Relaxed structures from a DFT study of an O vacancy in amorphous In-Ga-Zn oxide (In:Ga:Zn = 1:3:6)

They can include metastable forms and reference structures, such as a clean host or a free molecule. Learned potentials proposed many of the starting structures, and made any amorphous part.

A periodic cell (Ga21In7O83Zn42), relaxed in r2SCAN:
153
Lattice="12.533 0 0 0 12.533 0 0 0 12.533" pbc="T T T"
Zn 12.196 8.657 0.064
Zn 10.703 2.552 0.193
Ga 12.359 5.48 0.188
Ga 5.698 9.814 0.154
Zn 8.104 0.599 0.347
O 1.613 5.016 0.277
Zn 9.816 10.366 0.36
Zn 2.733 11.17 0.525
In 8.279 4.473 0.557
O 6.22 4.902 0.737
O 3.725 7.444 0.857
O 8.194 9.479 0.916
O 11.708 10.444 0.872
O 11.397 4.19 1.082
O 8.447 2.47 1.208
O 12.025 7.041 1.218
O 11.304 1.044 1.255
Zn 4.724 0.994 1.453
Zn 2.643 5.99 1.533
O 1.923 9.701 1.559
O 6.653 0.297 1.671
O 5.166 10.007 1.892
O 3.155 12.47 1.895
O 8.819 5.658 2.228
Zn 10.397 6.686 2.231
Zn 5.471 4.225 2.35
Zn 0.302 10.353 2.448
In 3.478 8.82 2.6
Zn 7.276 1.873 2.681
O 5.119 2.397 2.746
Zn 8.093 8.885 2.712
Zn 12.053 4.053 2.917
O 3.976 5.293 2.906
Zn 6.027 11.444 2.882
Ga 11.463 0.803 3.032
Zn 0.284 7.357 3.087
O 9.951 8.391 3.088
O 2.092 6.946 3.245
O 0.339 12.164 3.222
Ga 2.171 12.367 3.419
O 9.804 0.269 3.657
O 11.599 5.885 3.674
O 1.263 4.032 3.822
O 7.521 10.475 3.844
O 11.424 2.451 3.928
Ga 8.097 5.876 3.922
O 7.288 7.561 3.923
O 6.522 4.92 3.993
O 0.028 9.133 3.954
Ga 2.527 5.287 4.122
Zn 5.29 6.46 4.077
O 5.103 0.101 4.32
Ga 4.27 1.794 4.298
O 4.529 8.249 4.274
O 2.478 1.39 4.357
O 2.609 10.812 4.37
O 7.69 2.173 4.498
Ga 8.991 11.429 4.481
Ga 10.814 8.883 4.588
Zn 9.591 2.119 4.654
Zn 0.974 2.551 5.032
In 6.436 8.973 5.319
Zn 6.555 3.442 5.373
O 9.265 5.41 5.365
Ga 11.115 5.858 5.436
Zn 1.289 9.791 5.371
O 10.123 10.332 5.46
O 4.683 2.994 5.622
Zn 3.866 11.45 5.666
Zn 6.437 12.518 5.691
O 3.274 5.518 5.767
O 11.161 7.64 5.915
Zn 3.632 7.478 6.034
O 8.319 12.126 6.053
O 5.55 10.693 6.183
O 0.031 1.284 6.342
O 5.597 7.213 6.311
O 2.173 8.511 6.528
O 9.532 2.662 6.649
O 11.782 4.647 6.582
O 1.923 3.294 6.89
Ga 3.684 3.927 6.902
O 7.122 4.511 6.93
O 7.81 9.337 6.916
O 3.424 0.223 7.021
Ga 8.962 4.425 6.982
O 0.256 10.511 6.975
Zn 11.45 2.712 7.173
O 6.384 1.099 7.312
Zn 11.659 8.785 7.347
Ga 9.242 10.706 7.275
Ga 12.219 12.251 7.348
Zn 1.94 1.394 7.398
Ga 6.1 5.947 7.477
In 8.462 0.961 7.661
O 10.441 12.212 7.836
Zn 0.755 4.612 7.854
Zn 6.442 10.556 7.923
Ga 4.73 0.952 8.078
O 4.573 5.132 8.147
Zn 1.658 9.218 8.165
O 10.057 9.329 8.316
O 4.075 2.601 8.507
Zn 8.355 8.312 8.455
O 7.997 11.516 8.647
O 9.432 5.04 8.69
O 0.782 0.516 8.761
O 12.117 3.34 8.933
O 7.068 6.756 8.887
O 12.516 8.346 9.036
O 5.197 9.596 8.974
O 1.565 5.844 9.085
O 9.252 1.704 9.37
Zn 3.4 5.964 9.535
O 2.344 10.287 9.515
O 4.721 12.373 9.632
Zn 5.086 3.707 9.69
Ga 8.017 5.433 9.829
Ga 4.068 10.61 9.936
Zn 10.443 0.256 9.979
O 6.994 3.9 9.975
Zn 10.796 4.28 10.008
Zn 11.052 9.493 10
Zn 1.062 11.566 9.999
Zn 0.508 2.118 10.109
Ga 0.463 6.915 10.109
Zn 5.951 8.224 10.057
O 7.867 9.052 10.183
O 11.704 11.265 10.428
Ga 8.164 2.561 10.527
O 4.206 7.35 10.544
Zn 8.026 11.009 10.543
O 11.826 5.708 10.95
O 4.03 4.664 11.04
Ga 5.606 0.298 11.211
O 11.554 1.469 11.173
O 7.089 1.335 11.295
O 9.468 3.571 11.425
Zn 2.349 3.807 11.502
O 8.322 6.034 11.537
O 1.1 7.901 11.532
Zn 2.479 1.385 11.562
O 10.409 8.753 11.673
O 6.391 11.208 11.671
Zn 2.92 8.371 11.78
O 3.944 10.118 11.79
O 9.292 11.947 11.82
O 1.565 12.226 11.846
In 8.411 8.05 11.932
O 4.279 1.123 12.126
O 6.228 8.101 12.131
In 5.069 6.257 12.225
In 12.015 12.281 12.353

A periodic cell (Ga21In7O83Zn42), relaxed in HSE06:
153
Lattice="12.533 0 0 0 12.533 0 0 0 12.533" pbc="T T T"
Zn 12.176 8.64 0.062
Ga 5.669 9.813 0.137
Zn 10.691 2.554 0.206
Ga 12.36 5.477 0.19
Zn 8.089 0.599 0.337
O 1.611 5.026 0.281
Zn 9.825 10.359 0.337
In 8.261 4.483 0.549
Zn 2.734 11.17 0.543
O 6.213 4.918 0.722
O 3.729 7.436 0.846
O 8.229 9.442 0.915
O 11.716 10.439 0.868
O 11.416 4.179 1.083
O 8.431 2.487 1.188
O 12.023 7.031 1.222
O 11.259 1.014 1.254
Zn 4.729 1.003 1.458
Zn 2.642 5.992 1.538
O 1.949 9.702 1.591
O 6.655 0.295 1.675
O 5.165 10.003 1.877
O 3.164 12.476 1.903
O 8.816 5.647 2.222
Zn 10.403 6.663 2.245
Zn 5.462 4.238 2.34
Zn 0.312 10.355 2.449
In 3.503 8.795 2.579
Zn 7.28 1.877 2.672
O 5.127 2.408 2.745
Zn 8.11 8.881 2.719
Zn 12.062 4.043 2.924
O 3.974 5.298 2.906
Zn 6.039 11.433 2.876
Ga 11.46 0.797 3.027
Zn 0.283 7.356 3.096
O 9.953 8.358 3.113
O 2.088 6.937 3.244
O 0.352 12.18 3.186
Ga 2.176 12.379 3.422
O 9.822 0.253 3.682
O 11.607 5.876 3.685
O 1.275 4.031 3.823
O 7.533 10.473 3.841
O 11.429 2.437 3.921
Ga 8.1 5.879 3.917
O 7.293 7.56 3.933
O 6.529 4.925 3.979
O 0.021 9.135 3.954
Ga 2.531 5.286 4.118
Zn 5.29 6.45 4.099
O 5.118 0.11 4.32
Ga 4.285 1.798 4.294
O 4.529 8.246 4.26
O 2.494 1.401 4.35
O 2.588 10.853 4.405
O 7.703 2.184 4.486
Ga 8.995 11.42 4.492
Ga 10.816 8.874 4.596
Zn 9.599 2.103 4.666
Zn 0.993 2.55 5.034
In 6.441 8.962 5.316
Zn 6.563 3.449 5.356
O 9.265 5.411 5.365
Ga 11.112 5.856 5.44
Zn 1.283 9.8 5.374
O 10.115 10.315 5.465
O 4.694 2.994 5.62
Zn 3.876 11.465 5.67
Zn 6.441 12.513 5.699
O 3.286 5.517 5.755
O 11.172 7.633 5.916
Zn 3.619 7.482 6.019
O 8.325 12.124 6.057
O 5.558 10.681 6.162
O 5.593 7.213 6.301
O 0.035 1.285 6.356
O 2.18 8.53 6.532
O 11.788 4.65 6.581
O 9.527 2.662 6.66
O 1.937 3.295 6.9
Ga 3.696 3.921 6.899
O 7.122 4.525 6.915
O 7.808 9.33 6.909
O 3.438 0.235 7.03
Ga 8.956 4.423 6.979
O 0.242 10.515 6.981
Zn 11.449 2.72 7.174
O 6.397 1.077 7.326
Ga 9.241 10.702 7.278
Zn 1.941 1.388 7.4
Zn 11.648 8.781 7.351
Ga 12.211 12.253 7.357
Ga 6.098 5.951 7.468
In 8.468 0.945 7.668
O 10.436 12.208 7.836
Zn 0.759 4.609 7.859
Zn 6.443 10.546 7.905
Ga 4.741 0.96 8.083
O 4.572 5.139 8.135
Zn 1.641 9.236 8.165
O 10.051 9.328 8.315
Zn 8.354 8.311 8.449
O 4.1 2.61 8.501
O 7.998 11.503 8.64
O 9.42 5.048 8.683
O 0.778 0.513 8.763
O 12.108 3.351 8.937
O 7.063 6.75 8.877
O 12.515 8.342 9.033
O 5.2 9.616 8.983
O 1.563 5.852 9.09
O 9.234 1.688 9.376
Zn 3.403 5.962 9.529
O 2.347 10.316 9.498
O 4.721 12.384 9.637
Zn 5.089 3.719 9.693
Ga 8.01 5.434 9.825
Ga 4.064 10.626 9.931
Zn 10.416 0.246 10.02
O 6.999 3.902 9.967
Zn 10.788 4.303 10.006
Zn 5.945 8.229 10.048
Zn 11.056 9.496 9.994
Zn 1.056 11.573 10.016
Zn 0.473 2.102 10.1
Ga 0.463 6.919 10.112
O 7.862 9.039 10.179
O 11.701 11.265 10.447
Ga 8.162 2.566 10.526
O 4.207 7.35 10.54
Zn 7.997 10.996 10.536
O 4.038 4.679 11.04
O 11.831 5.716 10.955
Ga 5.603 0.304 11.213
O 11.546 1.459 11.194
O 7.084 1.339 11.287
O 9.455 3.582 11.421
Zn 2.358 3.822 11.515
O 8.313 6.042 11.529
O 1.095 7.915 11.523
Zn 2.478 1.378 11.594
O 10.403 8.743 11.656
O 6.373 11.209 11.672
Zn 2.92 8.364 11.769
O 3.93 10.122 11.78
O 9.27 11.933 11.805
In 8.406 8.05 11.921
O 1.554 12.224 11.868
O 4.288 1.13 12.132
O 6.221 8.109 12.123
In 5.071 6.27 12.215
In 12.02 12.279 12.367
